Relaxed surfaces of V3Te4 (C2/m)

Miller indices refer to the conventional cell with roughly a = 14.4 Å, b = 3.9 Å, c = 6.8 Å, beta = 117.5°. A slab's termination, or an adsorbate's site, needn't be the most stable one. Unless it was free, the lattice is the bulk crystal's, which may come from another functional.

A (20-1) slab (8 Te and 6 V atoms, net moment 14 μB), relaxed in r2SCAN:
14
Lattice="3.9979 0 0 1.9989 7.1817 0 0 0 24.0741" pbc="T T F"
Te 3.998 6.107 7.203
Te 3.998 2.389 7.622
V 1.999 4.275 7.917
V 1.999 7.114 9.015
V 3.998 2.827 10.353
Te 1.999 4.718 10.461
Te 1.999 0.87 10.802
Te 3.998 2.804 13.272
Te 1.999 6.137 13.613
V 1.999 0.847 13.721
V 1.999 3.742 15.06
V 1.999 6.581 16.157
Te 1.999 1.285 16.452
Te 3.998 4.749 16.871
